Relaxed structures from a DFT study of a free-standing (011) film of 12 cation layers cut from polar orthorhombic (Pca21) Hf0.5Zr0.5O2; polar axis c, Hf and Zr in alternate planes, with 1 × (OH⁻ added on the positive face and H⁺ added on the negative face) per 37 Å² cell

They can include metastable forms, forms that only their symmetry keeps from distorting, and reference structures, such as a clean host or a free molecule. Many lattices were held, and may come from another functional. Learned potentials proposed many of the starting structures, and made any amorphous part.

A film (2 H, 12 Hf, 49 O and 12 Zr atoms), relaxed in r2SCAN+rVV10:
75
Lattice="5.2481 0 0 0.0182 7.1418 0 0 0 37" pbc="T T F"
H 4.789 7.14 7.012
O 5.182 6.71 7.772
O 4.009 1.733 9.506
Hf 0.093 0.162 9.62
O 1.318 1.817 9.588
O 3.511 4.41 10.016
O 0.845 5.291 10.01
Zr 5.244 3.398 10.08
Hf 2.739 1.668 11.136
O 3.938 6.958 11.151
Zr 2.445 5.37 11.352
O 1.295 0.165 11.499
O 4.427 2.697 11.837
O 1.617 3.361 11.784
O 3.864 5.131 13.02
Zr 5.037 7.065 13.067
O 3.191 0.961 13.331
O 1.245 5.443 13.305
Hf 0.15 3.614 13.37
O 0.615 1.573 13.933
O 3.965 3.364 14.851
Hf 2.781 5.241 14.873
Zr 2.425 1.72 15.023
O 1.376 3.656 15.119
O 4.529 6.396 15.122
O 1.9 6.877 15.69
O 3.811 1.547 16.635
Zr 5.033 3.422 16.723
Hf 0.132 7.118 16.818
O 1.18 1.832 16.92
O 3.25 4.611 16.898
O 0.61 5.126 17.455
O 3.977 6.914 18.403
Hf 2.731 1.622 18.472
Zr 2.411 5.317 18.592
O 1.333 0.051 18.694
O 4.474 2.817 18.721
O 1.855 3.307 19.217
O 3.802 5.106 20.2
Zr 5.034 6.979 20.263
Hf 0.113 3.535 20.403
O 3.224 1.013 20.471
O 1.176 5.387 20.494
O 0.597 1.541 21.014
O 3.961 3.327 21.98
Hf 2.732 5.176 22.037
Zr 2.392 1.731 22.167
O 1.334 3.603 22.266
O 4.468 6.377 22.284
O 1.857 6.863 22.786
O 3.782 1.534 23.781
Zr 5.014 3.386 23.868
O 3.213 4.55 24.038
Hf 0.109 7.092 23.952
O 1.154 1.797 24.061
O 0.589 5.108 24.565
O 3.945 6.864 25.521
Hf 2.71 1.625 25.607
Zr 2.365 5.244 25.719
O 1.313 0.011 25.839
O 4.442 2.813 25.906
O 1.802 3.276 26.371
O 3.755 5.093 27.347
Zr 5.015 6.925 27.348
O 3.227 0.982 27.572
O 1.144 5.336 27.639
Hf 0.017 3.487 27.716
O 0.586 1.494 28.113
Hf 2.647 5.097 29.098
Zr 2.314 1.64 29.19
O 3.804 3.24 29.175
O 4.514 6.267 29.382
O 1.354 3.541 29.45
O 2.006 6.897 29.916
H 5.26 6.403 29.988

A film (2 H, 12 Hf, 49 O and 12 Zr atoms), relaxed in r2SCAN+rVV10:
75
Lattice="5.2481 0 0 0.0182 7.1418 0 0 0 36.9" pbc="T T F"
H 0.328 6.174 7.016
O 5.227 6.801 7.645
O 4.024 1.728 9.415
Hf 0.116 0.158 9.508
O 1.337 1.815 9.485
O 3.527 4.405 9.9
O 0.863 5.271 9.889
Zr 0.009 3.379 9.988
Hf 2.751 1.653 11.033
O 3.945 6.943 11.041
Zr 2.458 5.355 11.236
O 1.294 0.149 11.374
O 4.429 2.691 11.742
O 1.625 3.351 11.68
O 3.874 5.121 12.912
Zr 5.044 7.052 12.954
O 3.195 0.944 13.22
O 1.255 5.437 13.197
Hf 0.161 3.607 13.268
O 0.624 1.561 13.822
O 3.974 3.353 14.745
Hf 2.79 5.232 14.765
Zr 2.434 1.707 14.912
O 1.386 3.646 15.012
O 4.538 6.387 15.013
O 1.909 6.867 15.583
O 3.818 1.537 16.529
Zr 5.041 3.412 16.618
Hf 0.139 7.108 16.71
O 1.188 1.821 16.811
O 3.259 4.604 16.791
O 0.619 5.117 17.347
O 3.984 6.905 18.296
Hf 2.738 1.612 18.364
Zr 2.419 5.307 18.485
O 1.34 0.041 18.587
O 4.481 2.807 18.614
O 1.861 3.298 19.109
O 3.808 5.097 20.093
Zr 5.039 6.97 20.156
Hf 0.119 3.526 20.297
O 3.23 1.005 20.365
O 1.182 5.378 20.387
O 0.603 1.532 20.907
O 3.967 3.318 21.874
Hf 2.737 5.167 21.93
Zr 2.396 1.721 22.061
O 1.34 3.594 22.16
O 4.472 6.369 22.178
O 1.861 6.854 22.679
O 3.786 1.525 23.676
Zr 5.017 3.377 23.762
Hf 0.113 7.083 23.847
O 3.218 4.542 23.931
O 1.158 1.788 23.955
O 0.593 5.099 24.459
O 3.949 6.855 25.416
Hf 2.713 1.615 25.502
Zr 2.368 5.235 25.612
O 1.317 0.002 25.734
O 4.445 2.805 25.8
O 1.805 3.267 26.265
O 3.758 5.084 27.24
Zr 5.018 6.915 27.243
O 3.231 0.972 27.467
O 1.148 5.327 27.533
Hf 0.021 3.478 27.609
O 0.589 1.485 28.008
Hf 2.65 5.088 28.992
Zr 2.316 1.631 29.084
O 3.806 3.23 29.067
O 1.356 3.533 29.345
O 4.518 6.254 29.276
O 2.01 6.888 29.811
H 5.261 6.392 29.884

A film (2 H, 12 Hf, 49 O and 12 Zr atoms), relaxed in r2SCAN+rVV10:
75
Lattice="5.2481 0 0 0.0182 7.1418 0 0 0 37" pbc="T T F"
H 4.768 0.006 6.978
O 5.182 6.715 7.734
O 4.003 1.737 9.469
Hf 0.088 0.167 9.584
O 1.311 1.822 9.552
Zr 5.237 3.403 10.043
O 3.503 4.414 9.981
O 0.838 5.296 9.975
Hf 2.733 1.673 11.099
O 3.932 6.962 11.114
Zr 2.438 5.375 11.318
O 1.29 0.169 11.462
O 1.611 3.366 11.75
O 4.422 2.702 11.801
O 3.859 5.135 12.984
Zr 5.031 7.07 13.031
O 3.186 0.966 13.295
Hf 0.144 3.618 13.335
O 1.239 5.448 13.27
O 0.609 1.577 13.897
O 3.96 3.368 14.817
Hf 2.775 5.245 14.839
Zr 2.42 1.724 14.985
O 1.371 3.661 15.083
O 4.524 6.401 15.087
O 1.895 6.882 15.655
O 3.804 1.552 16.602
Zr 5.028 3.426 16.691
Hf 0.126 7.123 16.785
O 1.174 1.837 16.886
O 3.245 4.618 16.864
O 0.606 5.13 17.422
Hf 2.726 1.625 18.437
O 3.974 6.919 18.371
Zr 2.407 5.322 18.559
O 1.329 0.055 18.661
O 4.467 2.823 18.688
O 1.85 3.312 19.184
O 3.798 5.113 20.168
Zr 5.029 6.983 20.236
O 3.218 1.013 20.438
Hf 0.108 3.543 20.368
O 1.173 5.393 20.461
O 0.591 1.548 20.978
O 3.953 3.332 21.945
Hf 2.729 5.185 22.006
Zr 2.384 1.735 22.129
O 1.329 3.611 22.232
O 4.467 6.378 22.26
O 1.848 6.867 22.761
O 3.781 1.529 23.735
Zr 5.01 3.392 23.825
Hf 0.101 7.098 23.943
O 1.152 1.806 24.02
O 3.211 4.558 24.01
O 0.582 5.109 24.539
O 3.933 6.879 25.52
Hf 2.706 1.622 25.55
Zr 2.355 5.281 25.676
O 1.313 0.019 25.804
O 4.47 2.779 25.853
O 1.811 3.293 26.328
O 3.805 5.016 27.249
Zr 4.964 6.919 27.409
O 3.219 1.066 27.524
Hf 0.09 3.461 27.621
O 1.179 5.356 27.659
O 0.638 1.482 28.102
Hf 2.778 5.064 29.019
O 3.873 3.256 29.146
Zr 2.378 1.693 29.164
O 4.295 6.425 29.303
O 1.42 3.488 29.408
H 0.83 6.744 30.022
O 1.807 6.864 29.982
